Relaxed structures: P213 OsSi(110) on Pm-3m SrTiO3(110)

2 cells of OsSi(110) on 3 of SrTiO3(110), with [1-10] along [1-11]; the film is strained by +0.7% and +0.7% in the plane and −0.3% along its normal. The learned potential PET-MAD placed the film on the substrate, for up to three pairs of terminations. DFT then relaxed up to 6 Å on each side of the interface, with the rest of the substrate held and the rest of the film rigid, and the same atoms of each slab alone.

The interface (63 O, 56 Os, 56 Si, 21 Sr and 21 Ti atoms), relaxed in r2SCAN+rVV10:
217
Lattice="3.902 5.5182 0 -7.804 5.5182 0 0 0 56" pbc="T T F"
O -5.85 4.438 6.749
O -1.948 4.438 6.749
O 1.954 4.438 6.749
O 0.002 2.602 7.654
O -3.9 8.12 7.654
O 0.002 8.12 7.654
Sr 0.002 0.075 7.831
Ti -1.95 3.034 7.777
Ti 1.952 3.034 7.777
Sr -3.901 5.593 7.831
Sr 0.001 5.593 7.831
Ti -1.95 8.552 7.777
O -5.852 6.721 9.068
O -1.95 6.721 9.068
O 1.952 6.721 9.068
O -1.952 3.964 9.328
O 1.951 3.964 9.328
O -1.952 9.482 9.328
Sr -3.901 2.793 10.601
Sr 0.001 2.793 10.601
O -3.902 5.501 10.563
O 0 5.502 10.563
Ti -5.851 5.583 10.555
Ti -1.949 5.583 10.555
Ti 1.953 5.583 10.555
Sr -3.901 8.312 10.601
O -3.902 11.02 10.563
O -1.951 1.38 11.948
O -5.853 4.139 11.948
O -1.951 4.139 11.948
O 1.951 4.139 11.948
O -5.853 6.898 11.948
O -1.951 6.898 11.948
Sr 0 0 13.327
O -3.902 2.759 13.327
Ti -1.951 2.759 13.327
O 0 2.759 13.327
Ti 1.951 2.759 13.327
Sr -3.902 5.518 13.327
Sr 0 5.518 13.327
O -3.902 8.277 13.327
Ti -1.951 8.277 13.327
O -1.951 1.38 14.707
O -5.853 4.139 14.707
O -1.951 4.139 14.707
O 1.951 4.139 14.707
O -5.853 6.898 14.707
O -1.951 6.898 14.707
O 0 0 16.086
Sr -3.902 2.759 16.086
Sr 0 2.759 16.086
Ti -5.853 5.518 16.086
O -3.902 5.518 16.086
Ti -1.951 5.518 16.086
O 0 5.518 16.086
Ti 1.951 5.518 16.086
Sr -3.902 8.277 16.086
O -1.951 1.38 17.466
O -5.853 4.139 17.466
O -1.951 4.139 17.466
O 1.951 4.139 17.466
O -5.853 6.898 17.466
O -1.951 6.898 17.466
Sr 0 0 18.845
O -3.902 2.759 18.845
Ti -1.951 2.759 18.845
O 0 2.759 18.845
Ti 1.951 2.759 18.845
Sr -3.902 5.518 18.845
Sr 0 5.518 18.845
O -3.902 8.277 18.845
Ti -1.951 8.277 18.845
O -1.957 4.171 20.207
O 1.953 4.157 20.198
O -5.849 6.87 20.188
O -1.959 1.416 20.297
O -1.949 6.925 20.298
O -1.931 9.638 20.275
Ti -5.821 5.567 21.537
Sr -3.907 8.278 21.535
Sr -0.03 2.782 21.573
O -0.008 5.472 21.636
Ti 1.933 5.5 21.606
O -3.904 5.57 21.619
Sr 0.002 8.227 21.581
O -3.883 11.012 21.612
Ti -1.96 5.465 21.66
O -2.122 3.987 22.906
O 1.961 4.073 22.862
O -5.867 6.94 22.866
O -5.726 4.167 23.168
O -1.85 6.78 23.199
O 1.917 6.786 23.17
Sr 0.096 0.153 24.143
O -3.856 8.14 24.195
O 0 2.806 24.255
Ti -5.813 8.287 24.26
Sr 0.092 5.382 24.42
Sr -3.916 5.541 24.381
Ti -2.031 8.326 24.359
Ti -1.881 2.719 24.475
O -0.07 7.99 24.759
O 2.352 4.332 25.425
O -1.998 4.4 25.411
O -5.93 6.831 25.473
Si -0.371 7.683 26.529
Si -4.353 9.695 26.664
Si -1.861 3.902 27.027
Si -5.818 6.431 27.097
Os -2.015 9.476 27.126
Os -2.043 1.543 27.229
Os 0.318 2.683 28.009
Os -3.578 5.434 28.038
Os -0.541 5.628 28.05
Os -4.517 8.101 28.255
Si 1.564 4.658 28.586
Os 3.788 5.453 28.719
Si -2.256 7.376 28.656
Os -0.034 8.297 28.878
Si -5.33 4.627 29.405
Si -1.321 1.914 29.462
Si -2.258 4.725 29.867
Si -6.203 7.455 29.894
Os 0.031 4.128 30.494
Si -0.013 6.496 30.471
Si -3.974 9.227 30.451
Os -3.869 6.81 30.583
Os -2.421 2.755 31.334
Os -6.362 5.487 31.309
Os 2.457 5.51 31.322
Os -1.438 8.257 31.349
Si -0.274 1.949 32.155
Si -4.176 4.709 32.155
Os -1.935 5.499 32.154
Os -5.837 8.259 32.154
Si 0.686 4.707 32.732
Si -3.216 7.466 32.732
Si -0.298 7.458 33.256
Si -4.2 10.217 33.256
Os -1.918 1.383 33.831
Si -1.918 3.759 33.828
Os -5.82 4.142 33.831
Si -5.82 6.518 33.828
Os 0.533 2.74 34.676
Os -3.369 5.499 34.676
Os -0.45 5.494 34.654
Os -4.352 8.253 34.654
Si 1.677 4.709 35.499
Si -2.225 7.468 35.499
Os 0.016 8.259 35.499
Os -3.886 11.018 35.499
Si -1.265 1.948 36.076
Si -5.167 4.707 36.076
Si -2.249 4.699 36.6
Si -6.152 7.458 36.6
Os 0.033 4.143 37.175
Si 0.033 6.518 37.172
Os -3.869 6.902 37.175
Si -3.869 9.277 37.172
Os -2.401 2.735 37.998
Os -6.303 5.494 37.998
Os 2.484 5.499 38.02
Os -1.418 8.258 38.02
Si -0.274 1.949 38.843
Si -4.176 4.709 38.843
Os -1.935 5.499 38.843
Os -5.837 8.259 38.843
Si 0.686 4.707 39.421
Si -3.216 7.466 39.421
Si -0.298 7.458 39.944
Si -4.2 10.217 39.944
Os -1.918 1.383 40.519
Si -1.918 3.759 40.516
Os -5.82 4.142 40.519
Si -5.82 6.518 40.516
Os -0.45 5.494 41.342
Os -4.352 8.253 41.342
Os 0.533 2.74 41.364
Os -3.369 5.499 41.364
Si 1.677 4.709 42.187
Si -2.225 7.468 42.187
Os 0.016 8.259 42.187
Os -3.886 11.018 42.187
Si -1.265 1.948 42.765
Si -5.167 4.707 42.765
Si -2.249 4.699 43.289
Si -6.152 7.458 43.289
Os 0.033 4.143 43.863
Si 0.033 6.518 43.86
Os -3.869 6.902 43.863
Si -3.869 9.277 43.86
Os -2.405 2.755 44.67
Os -6.307 5.514 44.67
Os 2.47 5.515 44.678
Os -1.432 8.274 44.678
Si -0.252 2.013 45.502
Si -4.154 4.772 45.502
Os -1.908 5.494 45.522
Os -5.81 8.254 45.522
Si 0.652 4.708 46.116
Si -3.249 7.467 46.116
Si -0.233 7.576 46.579
Si -4.135 10.335 46.579
Os -1.893 1.386 47.118
Os -5.795 4.145 47.118
Si -1.869 3.864 47.407
Si -5.771 6.623 47.407
Os 0.48 2.893 47.975
Os -3.422 5.652 47.975
Os -0.405 5.688 48.009
Os -4.307 8.447 48.009
Si 1.791 4.755 48.714
Si -2.111 7.514 48.714
Os -3.753 2.861 48.771
Os -7.655 5.621 48.771
Si -1.317 2.03 49.339
Si -5.219 4.789 49.339

The strained slab of P213 OsSi(110) alone (56 Os and 56 Si atoms), relaxed in r2SCAN+rVV10:
112
Lattice="3.902 5.5182 0 -7.804 5.5182 0 0 0 35.84" pbc="T T F"
Si -0.456 7.476 6.544
Si -4.358 10.235 6.544
Si -1.989 3.596 7.137
Si -5.891 6.355 7.137
Os 1.865 6.717 7.17
Os -2.037 9.476 7.17
Os 0.305 2.593 7.933
Os -3.597 5.352 7.933
Os -0.67 5.435 7.961
Os -4.572 8.194 7.961
Si 1.571 4.571 8.431
Si -2.331 7.33 8.431
Os -0.05 8.164 8.817
Os -3.952 10.923 8.817
Si -1.423 1.796 9.344
Si -5.325 4.555 9.344
Si -2.286 4.663 9.783
Si -6.188 7.422 9.783
Os 0.028 4.084 10.389
Si -0.047 6.44 10.427
Os -3.874 6.843 10.389
Si -3.949 9.2 10.427
Os -2.434 2.719 11.258
Os -6.336 5.478 11.258
Os 2.438 5.477 11.276
Os -1.464 8.236 11.276
Si -0.289 1.922 12.068
Si -4.191 4.681 12.068
Os -1.95 5.472 12.068
Os -5.852 8.231 12.068
Si 0.671 4.679 12.646
Si -3.231 7.439 12.646
Si -0.313 7.43 13.169
Si -4.215 10.189 13.169
Si -1.933 3.731 13.741
Si -5.835 6.49 13.741
Os 1.969 6.874 13.744
Os -1.933 9.633 13.744
Os 0.518 2.712 14.589
Os -3.384 5.471 14.589
Os -0.465 5.466 14.567
Os -4.367 8.225 14.567
Si 1.662 4.681 15.412
Si -2.24 7.44 15.412
Os 0.001 8.231 15.412
Os -3.901 10.99 15.412
Si -1.28 1.92 15.99
Si -5.182 4.679 15.99
Si -2.264 4.671 16.514
Si -6.166 7.43 16.514
Os 0.018 4.115 17.088
Si 0.018 6.49 17.085
Os -3.884 6.874 17.088
Si -3.884 9.249 17.085
Os -2.416 2.707 17.911
Os -6.318 5.466 17.911
Os 2.469 5.471 17.933
Os -1.433 8.23 17.933
Si -0.289 1.922 18.756
Si -4.191 4.681 18.756
Os -1.95 5.472 18.756
Os -5.852 8.231 18.756
Si 0.671 4.679 19.334
Si -3.231 7.439 19.334
Si -0.313 7.43 19.858
Si -4.215 10.189 19.858
Si -1.933 3.731 20.429
Si -5.835 6.49 20.429
Os 1.969 6.874 20.432
Os -1.933 9.633 20.432
Os 0.518 2.712 21.277
Os -3.384 5.471 21.277
Os -0.465 5.466 21.256
Os -4.367 8.225 21.256
Si 1.662 4.681 22.1
Si -2.24 7.44 22.1
Os 0.001 8.231 22.1
Os -3.901 10.99 22.1
Si -1.28 1.92 22.678
Si -5.182 4.679 22.678
Si -2.264 4.671 23.202
Si -6.166 7.43 23.202
Os 0.018 4.115 23.776
Si 0.018 6.49 23.773
Os -3.884 6.874 23.776
Si -3.884 9.249 23.773
Os -2.42 2.727 24.583
Os -6.322 5.486 24.583
Os 2.455 5.487 24.591
Os -1.447 8.246 24.591
Si -0.267 1.985 25.415
Si -4.169 4.744 25.415
Os -1.923 5.467 25.435
Os -5.825 8.226 25.435
Si 0.638 4.68 26.029
Si -3.264 7.44 26.029
Si -0.248 7.548 26.492
Si -4.15 10.308 26.492
Os -1.908 1.358 27.032
Os -5.81 4.117 27.032
Si -1.884 3.836 27.321
Si -5.786 6.595 27.321
Os 0.465 2.866 27.888
Os -3.437 5.625 27.888
Os -0.42 5.661 27.922
Os -4.322 8.42 27.922
Si 1.776 4.727 28.627
Si -2.126 7.486 28.627
Os -3.768 2.834 28.684
Os -7.67 5.593 28.684
Si -1.332 2.002 29.252
Si -5.234 4.762 29.252
